Relaxed structures from a DFT study of a Ge dangling bond (backed by two Ge and one Si) near the interface of SiO2 on relaxed Si0.25Ge0.75(001)

They can include metastable forms and reference structures, such as a clean host or a free molecule. Learned potentials proposed many of the starting structures, and made any amorphous part.

A reaction's end (Ge70H5O72Si66, charge +1), relaxed in r2SCAN:
213
Lattice="11.2212 0 0 0 11.2212 0 0.0683 0.5976 30.4881" pbc="T T T"
O 11.134 0.335 0.343
O 5.405 9.308 0.449
O 3.602 11.134 0.429
Ge 1.649 7.398 0.483
Ge 6.67 1.152 0.584
Si 4.799 4.819 0.706
Si 6.681 6.392 0.729
Si 0.994 1.48 0.798
Si 10.095 10.374 0.817
Si 9.702 4.509 0.976
Si 5.889 8.383 1.722
Si 2.778 0.367 1.811
Ge 2.915 5.814 1.868
Ge 5.661 2.953 1.962
Ge 0.105 8.648 1.956
Ge 8.375 0.166 2.068
Ge 11.098 3.01 2.141
Ge 8.3 5.754 2.333
Ge 4.171 1.59 3.34
Ge 4.305 7.269 3.282
Ge 7.049 9.811 3.341
Ge 1.594 10.023 3.312
Ge 1.482 4.421 3.355
Ge 9.878 7.273 3.425
Ge 9.722 1.592 3.546
Ge 7.018 4.19 3.615
Si 2.921 8.622 4.748
Ge 5.595 11.305 4.704
Ge 0.057 0.129 4.758
Si 2.838 2.999 4.771
Ge 0.038 5.787 4.791
Ge 5.573 5.755 4.801
Si 8.483 8.601 4.834
Si 8.447 2.94 5.008
Ge 1.446 1.592 6.149
Ge 1.484 7.226 6.133
Ge 7.003 1.485 6.204
Si 4.184 4.363 6.181
Si 9.87 4.381 6.217
Ge 7.069 7.166 6.159
Si 4.235 9.969 6.165
Si 9.865 9.973 6.175
Ge 2.854 0.153 7.557
Ge 0.036 2.98 7.582
Ge 5.595 2.96 7.563
Ge 2.827 5.77 7.571
Ge 8.466 5.762 7.591
Ge 0.036 8.594 7.569
Ge 5.638 8.593 7.551
Ge 8.472 11.338 7.587
Ge 4.211 1.576 9.02
Ge 9.847 1.57 9.001
Ge 7.056 4.33 8.994
Ge 1.445 4.359 9.014
Ge 4.23 7.192 8.984
Ge 9.839 7.195 9.014
Ge 7.059 9.95 9.008
Ge 1.459 9.972 9.01
Si 2.85 2.993 10.405
Si 8.474 2.964 10.388
Ge 11.221 5.737 10.411
Ge 5.616 5.75 10.384
Si 2.862 8.582 10.397
Si 8.44 8.586 10.4
Ge 0.03 11.373 10.423
Ge 5.645 11.375 10.411
Si 9.811 9.959 11.747
Ge 1.468 1.61 11.803
Ge 7.089 1.597 11.797
Si 9.824 4.324 11.782
Si 4.218 4.364 11.773
Ge 1.457 7.154 11.764
Ge 7.035 7.179 11.774
Si 4.243 9.959 11.761
Ge 8.427 5.72 13.146
Ge 11.185 8.54 13.092
Ge 11.245 3.006 13.221
Ge 5.661 3.052 13.165
Ge 2.83 5.712 13.208
Ge 5.592 8.57 13.191
Ge 2.912 11.385 13.155
Ge 8.489 11.363 13.19
Ge 1.395 9.957 14.419
Ge 4.344 1.605 14.581
Ge 9.845 1.6 14.639
Ge 9.838 7.084 14.555
Ge 4.145 7.184 14.636
Ge 7.089 9.918 14.582
Ge 1.452 4.339 14.731
Ge 7.002 4.461 14.685
Si 8.512 8.523 15.931
Si 2.67 8.595 15.914
Si 2.889 2.87 16.048
Si 8.433 3.023 15.987
Ge 0.087 11.345 15.954
Ge 5.76 11.365 15.999
Ge 11.246 5.815 16.136
Ge 5.569 5.919 16.144
Ge 3.775 10.367 17.031
Si 2.045 0.857 17.125
Si 10.314 9.508 17.106
Si 0.842 7.835 17.25
Si 7.22 1.552 17.336
Si 4.271 4.298 17.386
Si 7.063 7.387 17.431
Ge 9.909 4.207 17.492
H 10.928 3.161 17.969
O 8.433 0.899 18.267
O 7.742 6.273 18.393
Si 5.558 2.669 18.547
O 3.306 5.085 18.503
O 6.495 8.55 18.46
H 3.977 10.01 18.5
O 9.895 9.931 18.646
O 1.866 0.802 18.785
O 1.038 7.714 18.898
O 4.372 1.611 18.978
Si 8.892 5.509 19.23
Si 9.015 11.083 19.366
Si 2.933 1.591 19.718
O 0.9 5.231 19.66
O 2.278 3.046 19.843
Si 2.388 4.629 19.762
O 9.954 6.624 19.768
O 6.239 3.174 19.929
Si 0.335 6.719 19.966
Si 6.659 9.167 19.952
O 7.71 10.388 20.036
O 9.979 0.62 20.449
O 8.171 4.836 20.527
O 5.216 9.699 20.496
Si 6.722 4.274 20.989
O 5.597 5.436 21.034
O 7.156 8.016 21.003
O 3.189 1.001 21.185
O 2.996 5.117 21.167
O 3.969 7.513 21.259
O 0.678 7.182 21.471
Si 4.234 5.981 21.695
Si 4.42 8.993 21.729
Si 10.559 11.467 21.924
O 10.045 9.953 22.147
O 3.126 9.827 22.197
O 0.946 11.452 22.183
O 6.854 3.519 22.401
Si 2.554 11.342 22.368
Si 6.938 7.997 22.61
O 5.532 8.777 22.92
O 9.897 1.241 23.009
Si 0.511 6.921 23.051
O 6.904 6.48 23.162
O 4.239 5.838 23.309
O 11.022 5.5 23.355
O 8.144 8.685 23.392
Si 9.666 9.153 23.484
O 10.756 8.009 23.718
O 3.094 0.644 23.806
O 1.934 7 23.797
Si 6.57 3.062 23.914
O 5.179 2.262 24.065
Si 9.321 1.962 24.328
O 9.83 3.473 24.32
O 7.708 2.003 24.353
Si 3.215 6.304 24.472
Si 10.137 5.005 24.61
Si 7.184 5.931 24.66
O 6.585 4.426 24.816
O 9.687 10.096 24.763
Si 4.078 1.384 24.856
O 8.787 5.862 24.85
O 2.802 5.002 25.325
O 3.929 7.379 25.444
O 9.826 1.248 25.698
O 3.175 2.417 25.707
O 6.533 6.987 25.725
O 4.773 11.584 25.928
O 10.996 5.126 25.976
Si 10.239 10.935 25.981
O 0.632 10.799 26.111
Si 3.209 3.869 26.385
Si 5.188 7.596 26.431
O 5.22 9.161 26.869
O 4.649 4.182 27.058
Si 4.522 10.596 27.196
O 9.588 10.327 27.34
O 2.917 10.463 27.39
Si 1.429 11.043 27.501
O 2.174 3.866 27.608
Si 10.767 5.094 27.556
O 1.311 1.393 27.829
O 5.001 6.719 27.791
O 9.25 5.609 27.907
O 10.94 3.591 28.178
Si 5.213 5.166 28.194
O 0.592 6.134 28.235
O 6.799 4.787 28.314
Si 1.18 2.886 28.392
O 5.073 11.183 28.633
Si 10.298 9.776 28.68
O 0.642 10.233 28.669
O 10.323 8.173 28.861
Si 8.056 5.534 28.955
Si 0.162 7.093 29.473
O 4.531 4.942 29.642
O 7.584 6.861 29.738
H 7.487 2.319 29.822
O 9.491 10.41 29.925
O 1.574 2.868 29.954
H 8.258 3.541 30.194
O 8.651 4.457 30.189
Si 5.111 11.335 30.261
H 2.713 9.003 30.396
O 10.546 6.117 30.48

A reaction's end (Ge70H5O72Si66, charge +1), relaxed in r2SCAN:
213
Lattice="11.2212 0 0 0 11.2212 0 0.0683 0.5976 30.4881" pbc="T T T"
O 10.465 5.548 0.013
O 11.142 0.317 0.333
O 5.373 9.278 0.439
O 3.566 11.102 0.442
Ge 6.661 1.16 0.514
Ge 1.642 7.404 0.488
Si 0.981 1.472 0.816
Si 4.802 4.809 0.783
Si 6.657 6.365 0.757
Si 10.087 10.373 0.815
Si 9.634 4.461 0.902
Si 5.874 8.374 1.719
Si 2.76 0.355 1.828
Ge 2.885 5.805 1.879
Ge 8.349 0.181 2.028
Ge 5.669 2.913 1.963
Ge 0.091 8.646 1.964
Ge 11.066 3.023 2.111
Ge 8.315 5.733 2.32
Ge 4.163 1.581 3.344
Ge 1.453 4.398 3.349
Ge 4.295 7.258 3.283
Ge 7.046 9.818 3.32
Ge 1.58 10.015 3.322
Ge 9.862 7.264 3.421
Ge 9.71 1.589 3.52
Ge 7.014 4.185 3.604
Ge 5.589 11.296 4.699
Ge 0.037 0.129 4.751
Si 2.826 2.993 4.766
Ge 5.566 5.741 4.797
Ge 0.026 5.78 4.786
Si 2.912 8.613 4.751
Si 8.472 8.603 4.822
Si 8.443 2.933 4.997
Ge 1.434 1.586 6.143
Ge 1.473 7.216 6.131
Ge 7.061 7.163 6.148
Ge 6.998 1.481 6.196
Si 4.174 4.355 6.178
Si 9.861 4.374 6.212
Si 4.23 9.962 6.163
Si 9.853 9.97 6.17
Ge 5.633 8.586 7.548
Ge 2.846 0.148 7.551
Ge 0.029 2.976 7.579
Ge 5.59 2.954 7.558
Ge 2.82 5.765 7.569
Ge 8.458 5.759 7.583
Ge 0.027 8.59 7.563
Ge 8.464 11.336 7.584
Ge 4.205 1.571 9.015
Ge 9.841 1.566 8.998
Ge 7.05 4.327 8.989
Ge 1.439 4.354 9.011
Ge 4.224 7.188 8.981
Ge 9.832 7.19 9.008
Ge 7.053 9.946 9.004
Ge 1.453 9.966 9.004
Si 2.846 2.989 10.402
Si 8.47 2.962 10.385
Ge 5.611 5.746 10.381
Ge 11.215 5.734 10.407
Si 2.857 8.579 10.394
Si 8.436 8.582 10.396
Ge 0.025 11.369 10.419
Ge 5.639 11.371 10.408
Si 9.807 9.955 11.744
Ge 1.464 1.605 11.8
Ge 7.084 1.594 11.793
Si 9.82 4.321 11.781
Si 4.214 4.36 11.771
Ge 1.452 7.15 11.76
Ge 7.031 7.176 11.771
Si 4.239 9.956 11.759
Ge 8.423 5.718 13.145
Ge 11.182 8.538 13.089
Ge 5.658 3.049 13.164
Ge 11.244 3.002 13.22
Ge 2.828 5.71 13.205
Ge 5.59 8.568 13.191
Ge 2.909 11.382 13.153
Ge 8.485 11.361 13.186
Ge 1.393 9.954 14.417
Ge 4.342 1.603 14.582
Ge 9.843 1.596 14.636
Ge 9.835 7.082 14.551
Ge 4.143 7.18 14.634
Ge 7.086 9.918 14.583
Ge 1.453 4.336 14.729
Ge 7 4.457 14.685
Si 8.511 8.522 15.93
Si 2.669 8.592 15.912
Si 8.431 3.018 15.987
Ge 0.085 11.343 15.952
Ge 5.759 11.366 16.004
Si 2.89 2.869 16.053
Ge 11.246 5.814 16.13
Ge 5.568 5.917 16.145
Ge 3.772 10.364 17.033
Si 2.042 0.854 17.125
Si 10.315 9.504 17.104
Si 0.842 7.831 17.246
Si 7.221 1.552 17.344
Si 4.276 4.295 17.394
Si 7.064 7.385 17.43
Ge 9.912 4.205 17.484
H 10.931 3.163 17.971
O 8.432 0.894 18.277
O 7.742 6.272 18.398
O 3.309 5.081 18.515
O 6.498 8.546 18.467
H 3.971 10.006 18.502
Si 5.56 2.665 18.561
O 9.898 9.924 18.648
O 1.862 0.802 18.788
O 1.037 7.707 18.897
O 4.372 1.605 18.978
Si 8.895 5.502 19.224
Si 9.021 11.076 19.367
Si 2.933 1.585 19.716
O 0.902 5.226 19.674
Si 2.39 4.624 19.769
O 9.953 6.614 19.779
O 2.282 3.041 19.86
O 6.219 3.154 19.968
Si 0.334 6.716 19.965
Si 6.668 9.16 19.957
O 7.721 10.379 20.049
O 9.989 0.614 20.448
O 8.17 4.824 20.52
O 5.226 9.691 20.51
Si 6.723 4.275 20.993
O 5.602 5.442 21.038
O 7.163 8.006 21.009
O 3.195 0.991 21.183
O 2.997 5.114 21.177
O 3.971 7.511 21.287
O 0.68 7.19 21.471
Si 4.237 5.974 21.703
Si 4.431 8.991 21.744
Si 10.57 11.464 21.921
O 3.142 9.827 22.221
O 10.045 9.955 22.151
O 0.955 11.443 22.195
O 6.864 3.563 22.432
Si 2.566 11.341 22.372
Si 6.949 7.989 22.613
O 5.548 8.772 22.934
O 9.915 1.25 23.003
Si 0.527 6.934 23.049
O 6.902 6.47 23.176
O 4.246 5.814 23.321
O 11.051 5.508 23.366
O 8.162 8.657 23.401
Si 9.676 9.154 23.49
O 10.778 8.021 23.729
O 3.113 0.66 23.805
O 1.956 7.019 23.79
Si 6.594 3.07 23.93
O 5.196 2.289 24.093
Si 9.34 1.965 24.322
O 9.822 3.487 24.315
O 7.723 1.997 24.356
Si 3.226 6.317 24.47
Si 10.162 5.011 24.614
Si 7.217 5.942 24.669
O 9.681 10.109 24.76
Si 4.087 1.399 24.861
O 6.653 4.417 24.885
O 8.818 5.886 24.852
O 2.796 5.04 25.357
O 3.959 7.395 25.428
O 9.842 1.259 25.695
O 3.177 2.446 25.692
O 6.556 6.978 25.749
O 4.774 11.615 25.949
O 11.009 5.11 25.985
Si 10.245 10.94 25.981
O 0.637 10.803 26.1
Si 3.199 3.883 26.386
Si 5.21 7.63 26.414
O 5.254 9.186 26.849
O 4.661 4.213 27.051
Si 4.524 10.606 27.207
O 9.594 10.332 27.336
H 7.054 4.227 27.396
O 2.921 10.422 27.355
Si 1.443 11.026 27.492
O 2.216 3.861 27.644
Si 10.775 5.058 27.568
O 1.372 1.379 27.817
O 4.995 6.758 27.789
O 9.226 5.52 27.894
O 10.971 3.55 28.156
O 6.827 4.752 28.184
Si 5.135 5.222 28.197
O 0.579 6.108 28.253
Si 1.21 2.86 28.407
O 5.045 11.182 28.647
Si 10.303 9.765 28.674
O 0.648 10.223 28.654
O 10.324 8.159 28.827
Si 8.158 5.447 29.084
Si 0.155 7.089 29.485
H 7.389 2.3 29.734
O 4.635 4.943 29.669
O 7.415 6.745 29.678
O 9.498 10.389 29.92
O 1.592 2.844 29.965
O 8.642 4.433 30.237
Si 5.093 11.33 30.291
H 2.715 9 30.403

A reaction's end (Ge70H5O72Si66, charge +1), relaxed in r2SCAN:
213
Lattice="11.2212 0 0 0 11.2212 0 0.0683 0.5976 30.4881" pbc="T T T"
O 10.516 5.552 0.085
O 11.124 0.332 0.36
O 5.393 9.312 0.45
O 3.556 11.115 0.414
Ge 1.629 7.424 0.454
Si 4.747 4.872 0.689
Si 6.674 6.373 0.71
Ge 6.568 1.177 0.755
Si 0.971 1.496 0.809
Si 10.081 10.374 0.808
Si 9.613 4.468 0.89
Si 5.885 8.365 1.705
Si 2.752 0.361 1.806
Ge 2.875 5.846 1.864
Ge 5.653 3.064 1.985
Ge 0.09 8.65 1.954
Ge 8.372 0.21 2.068
Ge 11.062 3.048 2.108
Ge 8.305 5.754 2.317
Ge 4.191 1.55 3.318
Ge 1.468 4.413 3.33
Ge 4.299 7.269 3.279
Ge 7.032 9.8 3.331
Ge 1.583 10.018 3.312
Ge 9.871 7.265 3.413
Ge 9.744 1.617 3.542
Ge 7.037 4.233 3.641
Si 2.853 3.018 4.745
Si 2.922 8.624 4.746
Ge 5.609 11.296 4.712
Ge 0.059 0.136 4.755
Ge 0.042 5.786 4.78
Ge 5.567 5.777 4.817
Si 8.5 8.612 4.823
Si 8.452 2.943 5.011
Ge 1.464 1.596 6.132
Ge 1.482 7.226 6.127
Ge 7.01 1.491 6.207
Si 4.186 4.364 6.179
Si 9.876 4.391 6.215
Ge 7.072 7.189 6.158
Si 4.233 9.969 6.169
Si 9.87 9.984 6.175
Ge 2.86 0.162 7.556
Ge 0.051 2.99 7.573
Ge 5.599 2.964 7.564
Ge 2.825 5.775 7.569
Ge 8.471 5.776 7.587
Ge 0.039 8.599 7.565
Ge 5.642 8.603 7.558
Ge 8.476 11.341 7.59
Ge 4.217 1.581 9.023
Ge 9.858 1.574 8.994
Ge 7.06 4.34 8.99
Ge 1.451 4.363 9.015
Ge 4.234 7.193 8.982
Ge 9.845 7.203 9.014
Ge 1.464 9.976 9.005
Ge 7.063 9.957 9.013
Si 2.855 2.997 10.409
Si 8.485 2.973 10.38
Ge 11.224 5.743 10.412
Ge 5.621 5.755 10.386
Si 2.866 8.586 10.394
Si 8.445 8.59 10.403
Ge 0.037 11.376 10.422
Ge 5.649 11.381 10.415
Si 9.817 9.963 11.748
Ge 1.473 1.613 11.805
Ge 7.095 1.604 11.794
Si 9.829 4.328 11.783
Si 4.223 4.368 11.776
Ge 1.463 7.159 11.763
Ge 7.04 7.183 11.776
Si 4.247 9.962 11.762
Ge 8.431 5.723 13.149
Ge 11.19 8.543 13.094
Ge 0.03 3.009 13.224
Ge 5.669 3.057 13.167
Ge 2.836 5.717 13.21
Ge 5.596 8.573 13.194
Ge 2.915 11.386 13.157
Ge 8.496 11.37 13.189
Ge 1.399 9.958 14.423
Ge 4.349 1.608 14.582
Ge 9.851 1.603 14.642
Ge 9.843 7.086 14.557
Ge 4.15 7.186 14.641
Ge 7.094 9.922 14.581
Ge 1.456 4.343 14.734
Ge 7.008 4.463 14.69
Si 8.516 8.525 15.931
Si 2.673 8.596 15.919
Si 2.895 2.873 16.049
Si 8.438 3.024 15.992
Ge 0.09 11.345 15.957
Ge 5.766 11.368 15.999
Ge 11.249 5.816 16.142
Ge 5.573 5.92 16.149
Ge 3.781 10.37 17.031
Si 2.05 0.859 17.125
Si 10.317 9.507 17.11
Si 7.225 1.553 17.34
Si 0.846 7.835 17.26
Si 4.277 4.298 17.393
Si 7.068 7.388 17.434
Ge 9.913 4.207 17.499
H 10.936 3.161 17.968
O 8.436 0.895 18.267
O 7.75 6.273 18.392
O 3.311 5.084 18.509
O 6.498 8.549 18.462
H 3.986 10.014 18.499
Si 5.562 2.666 18.552
O 9.892 9.925 18.648
O 1.87 0.801 18.783
O 1.038 7.713 18.908
O 4.375 1.608 18.978
Si 8.894 5.508 19.239
Si 9.014 11.079 19.37
Si 2.936 1.587 19.72
O 0.904 5.229 19.66
O 2.283 3.044 19.843
Si 2.392 4.627 19.768
O 9.957 6.619 19.777
O 6.245 3.169 19.932
Si 0.338 6.714 19.977
Si 6.659 9.163 19.957
O 7.707 10.388 20.037
O 9.981 0.614 20.449
O 8.168 4.835 20.532
O 5.214 9.69 20.497
Si 6.722 4.268 20.999
O 5.593 5.426 21.041
O 7.159 8.012 21.004
O 3.191 0.995 21.184
O 2.995 5.112 21.175
O 3.972 7.505 21.268
O 0.683 7.169 21.483
Si 4.234 5.974 21.709
Si 4.421 8.987 21.735
Si 10.56 11.46 21.925
O 10.048 9.945 22.146
O 3.127 9.823 22.199
O 0.947 11.447 22.18
O 6.854 3.506 22.405
Si 2.556 11.337 22.369
Si 6.942 7.99 22.614
O 5.537 8.774 22.922
O 9.896 1.233 23.007
Si 0.523 6.918 23.068
O 6.906 6.472 23.159
O 4.24 5.831 23.322
O 11.05 5.495 23.389
O 8.148 8.679 23.393
Si 9.67 9.148 23.487
O 10.762 8.007 23.723
O 3.094 0.642 23.805
O 1.95 7.017 23.804
Si 6.574 3.055 23.924
O 5.182 2.254 24.077
Si 9.324 1.958 24.327
O 9.823 3.471 24.3
O 7.71 1.992 24.359
Si 3.219 6.303 24.488
Si 10.141 4.995 24.627
Si 7.192 5.927 24.662
O 6.595 4.422 24.819
O 8.795 5.865 24.838
O 9.693 10.096 24.762
Si 4.072 1.384 24.861
O 2.785 5.003 25.332
O 3.94 7.369 25.463
O 9.842 1.248 25.693
O 3.166 2.42 25.702
O 6.544 6.992 25.715
O 4.755 11.575 25.935
O 10.967 5.089 26.009
Si 10.245 10.934 25.982
O 0.636 10.79 26.121
Si 3.198 3.869 26.391
Si 5.206 7.583 26.444
O 5.231 9.152 26.882
O 4.637 4.181 27.059
Si 4.517 10.579 27.198
O 9.585 10.328 27.339
O 2.917 10.425 27.405
Si 1.433 11.021 27.514
O 2.17 3.852 27.616
Si 10.714 5.043 27.59
O 5.037 6.7 27.798
O 1.344 1.369 27.85
O 9.201 5.527 27.949
O 10.936 3.537 28.185
Si 5.221 5.142 28.208
O 0.543 6.089 28.265
H 7.756 2.006 28.428
Si 1.183 2.866 28.4
O 6.769 4.689 28.371
H 8.07 1.338 28.529
O 5.066 11.187 28.634
Si 10.286 9.759 28.677
O 0.632 10.214 28.676
O 10.298 8.16 28.861
Si 8.051 5.375 29.066
Si 0.128 7.073 29.483
O 4.482 4.958 29.644
O 7.53 6.787 29.728
O 9.479 10.407 29.921
O 1.581 2.855 29.963
O 8.633 4.415 30.268
Si 5.069 11.323 30.256
H 2.709 9.033 30.406

A reaction's end (Ge70H5O72Si66, charge +1), relaxed in HSE06:
213
Lattice="11.2212 0 0 0 11.2212 0 0.0683 0.5976 30.4881" pbc="T T T"
O 10.47 5.529 0.007
O 11.131 0.328 0.361
O 3.609 11.123 0.444
Ge 1.648 7.396 0.491
O 5.405 9.3 0.456
Ge 6.67 1.144 0.58
Si 4.8 4.824 0.723
Si 0.992 1.474 0.793
Si 6.681 6.389 0.752
Si 10.096 10.366 0.827
Si 9.702 4.516 0.989
Si 5.888 8.383 1.732
Si 2.777 0.368 1.813
Ge 2.914 5.817 1.88
Ge 5.664 2.948 1.962
Ge 0.109 8.645 1.967
Ge 8.372 0.164 2.07
Ge 11.106 3.009 2.144
Ge 8.302 5.756 2.353
Ge 4.17 1.594 3.343
Ge 4.304 7.273 3.289
Ge 7.051 9.81 3.348
Ge 1.596 10.027 3.317
Ge 1.485 4.42 3.363
Ge 9.881 7.277 3.437
Ge 9.721 1.593 3.545
Ge 7.016 4.183 3.619
Ge 5.594 11.306 4.703
Ge 0.057 0.132 4.759
Si 2.84 3.001 4.777
Ge 0.041 5.787 4.797
Ge 5.574 5.756 4.801
Si 2.924 8.628 4.753
Si 8.485 8.604 4.843
Si 8.45 2.939 5.013
Ge 1.486 7.23 6.135
Ge 7.003 1.484 6.204
Ge 1.447 1.594 6.151
Si 4.186 4.365 6.182
Si 9.871 4.382 6.219
Ge 7.07 7.166 6.161
Si 4.237 9.973 6.168
Si 9.867 9.978 6.177
Ge 2.856 0.156 7.559
Ge 0.038 2.983 7.582
Ge 5.598 2.964 7.562
Ge 2.83 5.773 7.571
Ge 8.469 5.764 7.593
Ge 0.037 8.598 7.57
Ge 5.64 8.595 7.55
Ge 8.474 11.341 7.588
Ge 4.213 1.581 9.021
Ge 9.849 1.574 9.001
Ge 7.058 4.332 8.995
Ge 1.448 4.362 9.014
Ge 4.231 7.197 8.984
Ge 9.841 7.199 9.014
Ge 1.461 9.974 9.011
Ge 7.061 9.952 9.008
Si 2.852 2.997 10.406
Si 8.477 2.968 10.388
Ge 11.223 5.741 10.41
Ge 5.618 5.754 10.383
Si 2.864 8.585 10.397
Si 8.442 8.588 10.4
Ge 0.033 11.377 10.422
Ge 5.647 11.378 10.409
Si 9.813 9.962 11.742
Ge 1.47 1.613 11.804
Ge 7.091 1.6 11.794
Si 9.825 4.329 11.779
Si 4.22 4.368 11.77
Ge 1.46 7.158 11.762
Ge 7.036 7.183 11.775
Si 4.245 9.962 11.757
Ge 8.429 5.723 13.143
Ge 11.186 8.545 13.088
Ge 11.246 3.012 13.218
Ge 5.663 3.056 13.159
Ge 2.834 5.717 13.205
Ge 5.591 8.574 13.191
Ge 2.916 11.386 13.152
Ge 8.492 11.366 13.184
Ge 1.398 9.959 14.416
Ge 4.347 1.608 14.576
Ge 9.845 1.604 14.633
Ge 9.839 7.09 14.551
Ge 4.143 7.19 14.638
Ge 7.092 9.922 14.577
Ge 1.453 4.347 14.726
Ge 7.005 4.461 14.682
Si 8.513 8.528 15.926
Si 2.664 8.599 15.916
Ge 0.092 11.351 15.941
Si 2.89 2.874 16.034
Si 8.434 3.022 15.984
Ge 5.763 11.371 15.992
Ge 11.243 5.82 16.129
Ge 5.574 5.92 16.138
Ge 3.775 10.377 17.022
Si 2.049 0.867 17.111
Si 10.316 9.518 17.095
Si 0.833 7.84 17.249
Si 7.218 1.558 17.337
Si 4.271 4.295 17.372
Si 7.071 7.384 17.425
Ge 9.919 4.202 17.482
H 10.939 3.155 17.955
O 8.417 0.912 18.283
O 7.764 6.269 18.371
Si 5.547 2.669 18.535
O 3.307 5.079 18.486
O 6.5 8.537 18.458
H 3.977 10.019 18.492
O 9.895 9.954 18.628
O 1.861 0.822 18.768
O 1.016 7.71 18.897
O 4.363 1.609 18.954
Si 8.894 5.494 19.221
Si 9.012 11.088 19.365
O 0.908 5.229 19.645
Si 2.931 1.596 19.704
Si 2.396 4.633 19.749
O 2.29 3.053 19.845
O 9.952 6.597 19.78
O 6.205 3.178 19.923
Si 6.661 9.161 19.945
Si 0.331 6.707 19.965
O 7.715 10.376 20.026
O 9.972 0.615 20.456
O 8.157 4.814 20.501
O 5.218 9.696 20.479
Si 6.712 4.263 20.98
O 7.15 8.019 21.003
O 3.003 5.134 21.146
O 5.6 5.433 21.053
O 3.19 1.004 21.168
O 3.985 7.521 21.267
O 0.674 7.159 21.473
Si 4.235 5.987 21.696
Si 4.428 9.005 21.721
Si 10.567 11.474 21.926
O 3.135 9.84 22.185
O 10.066 9.962 22.165
O 0.954 11.466 22.173
O 6.859 3.501 22.385
Si 2.561 11.352 22.356
Si 6.935 8.015 22.608
O 5.539 8.808 22.911
O 9.911 1.246 23.014
Si 0.501 6.91 23.052
O 6.892 6.504 23.17
O 4.216 5.839 23.307
O 11.012 5.493 23.363
O 8.145 8.701 23.377
Si 9.668 9.153 23.486
O 10.744 7.997 23.708
O 3.099 0.652 23.795
O 1.917 6.993 23.809
Si 6.576 3.055 23.9
O 5.202 2.23 24.055
Si 9.337 1.959 24.335
O 7.728 2.021 24.35
O 9.87 3.458 24.353
Si 3.204 6.305 24.476
Si 10.133 5 24.62
Si 7.169 5.927 24.655
Si 4.088 1.379 24.849
O 6.562 4.426 24.789
O 8.768 5.833 24.841
O 9.682 10.068 24.782
O 2.808 5.007 25.338
O 3.926 7.38 25.441
O 9.819 1.226 25.699
O 3.202 2.43 25.691
O 6.523 6.976 25.728
O 4.76 11.576 25.931
O 10.978 5.156 25.987
Si 10.232 10.917 25.99
O 0.623 10.78 26.116
Si 3.216 3.869 26.389
Si 5.182 7.594 26.429
O 5.214 9.156 26.866
O 4.644 4.185 27.083
Si 4.514 10.588 27.199
O 9.584 10.321 27.353
O 2.912 10.456 27.392
Si 1.424 11.033 27.499
O 2.17 3.848 27.598
Si 10.757 5.093 27.565
O 1.305 1.383 27.813
O 4.997 6.721 27.79
O 9.244 5.602 27.93
O 10.936 3.583 28.159
Si 5.208 5.175 28.209
O 6.792 4.792 28.337
O 0.586 6.119 28.255
Si 1.171 2.874 28.378
O 5.064 11.169 28.638
Si 10.3 9.77 28.687
O 0.641 10.231 28.672
O 10.332 8.17 28.86
Si 8.051 5.533 28.977
Si 0.158 7.088 29.482
O 4.529 4.967 29.658
H 7.482 2.308 29.815
O 7.578 6.855 29.761
O 1.556 2.85 29.939
O 9.499 10.399 29.936
H 8.27 3.546 30.211
O 8.65 4.458 30.207
Si 5.109 11.323 30.266
H 2.711 8.996 30.396
